Relaxed crystal structures

ZrTaC2 (R-3m), relaxed in r2SCAN:
{"group": "R-3m", "cell": {"a": 3.237, "c": 31.776}, "sites": [["C", "3a", 0, 0, 0], ["C", "3b", 0, 0, 0.5], ["C", "6c", 0, 0, 0.2456], ["Zr", "6c", 0, 0, 0.3764], ["Ta", "6c", 0, 0, 0.1268]]}

ScHfZr2N4 (R-3m), relaxed in r2SCAN:
{"group": "R-3m", "cell": {"a": 3.215, "c": 31.565}, "sites": [["Hf", "3a", 0, 0, 0], ["Sc", "3b", 0, 0, 0.5], ["Zr", "6c", 0, 0, 0.2496], ["N", "6c", 0, 0, 0.3736], ["N", "6c", 0, 0, 0.1254]]}

ZrTiN2 (R-3m), relaxed in r2SCAN:
{"group": "R-3m", "cell": {"a": 3.112, "c": 31.41}, "sites": [["Ti", "3a", 0, 0, 0], ["Ti", "3b", 0, 0, 0.5], ["Zr", "6c", 0, 0, 0.4138], ["N", "6c", 0, 0, 0.2956], ["N", "6c", 0, 0, 0.127]]}

MgZr2TiN4 (R-3m), relaxed in MS2:
{"group": "R-3m", "cell": {"a": 3.164, "c": 30.46}, "sites": [["Ti", "3a", 0, 0, 0], ["Mg", "3b", 0, 0, 0.5], ["Zr", "6c", 0, 0, 0.2508], ["N", "6c", 0, 0, 0.3724], ["N", "6c", 0, 0, 0.1233]]}

Zr2TiVN4 (R-3m), relaxed in r2SCAN:
{"group": "R-3m", "cell": {"a": 3.154, "c": 30.015}, "sites": [["Ti", "3a", 0, 0, 0], ["V", "3b", 0, 0, 0.5], ["Zr", "6c", 0, 0, 0.2492], ["N", "6c", 0, 0, 0.3734], ["N", "6c", 0, 0, 0.1269]]}

CrZr2VN4 (R-3m), relaxed in r2SCAN:
{"group": "R-3m", "cell": {"a": 3.162, "c": 29.342}, "sites": [["Cr", "3a", 0, 0, 0], ["V", "3b", 0, 0, 0.5], ["Zr", "6c", 0, 0, 0.2501], ["N", "6c", 0, 0, 0.3714], ["N", "6c", 0, 0, 0.1259]]}

CrZr2VN4 (Imma), relaxed in r2SCAN:
{"group": "Imma", "cell": {"a": 6.211, "b": 6.216, "c": 8.799}, "sites": [["Cr", "4a", 0, 0, 0], ["Zr", "4b", 0, 0, 0.5], ["Zr", "4c", 0.25, 0.25, 0.25], ["V", "4d", 0.25, 0.25, 0.75], ["N", "8h", 0, -0.0064, 0.2433], ["N", "8i", 0.2353, 0.25, -0.0038]]}

CrZr2VN4 (P63/mmc), relaxed in r2SCAN:
{"group": "P6_3/mmc", "cell": {"a": 3.121, "c": 19.984}, "sites": [["Cr", "2a", 0, 0, 0], ["V", "2c", "1/3", "2/3", 0.25], ["Zr", "4f", "2/3", "1/3", 0.1233], ["N", "4f", "1/3", "2/3", 0.0561], ["N", "4e", 0, 0, 0.1874]]}

CrZr2VN4 (Cm), relaxed in r2SCAN:
{"group": "Cm", "cell": {"a": 20.091, "b": 3.168, "c": 5.376, "beta": 95.6}, "sites": [["Cr", "2a", 0, 0, 0], ["Cr", "2a", 0.4974, 0, 0.5075], ["Zr", "2a", 0.1159, 0, 0.3846], ["Zr", "2a", 0.3766, 0, 0.1245], ["Zr", "2a", 0.7442, 0, 0.2415], ["Zr", "2a", 0.8732, 0, 0.627], ["V", "2a", 0.2445, 0, 0.7499], ["V", "2a", 0.6191, 0, 0.8754], ["N", "2a", 0.0531, 0, 0.6931], ["N", "2a", 0.1787, 0, 0.0545], ["N", "2a", 0.3087, 0, 0.4368], ["N", "2a", 0.442, 0, 0.8157], ["N", "2a", 0.5533, 0, 0.1865], ["N", "2a", 0.6817, 0, 0.5691], ["N", "2a", 0.8089, 0, 0.9348], ["N", "2a", 0.9418, 0, 0.3168]]}
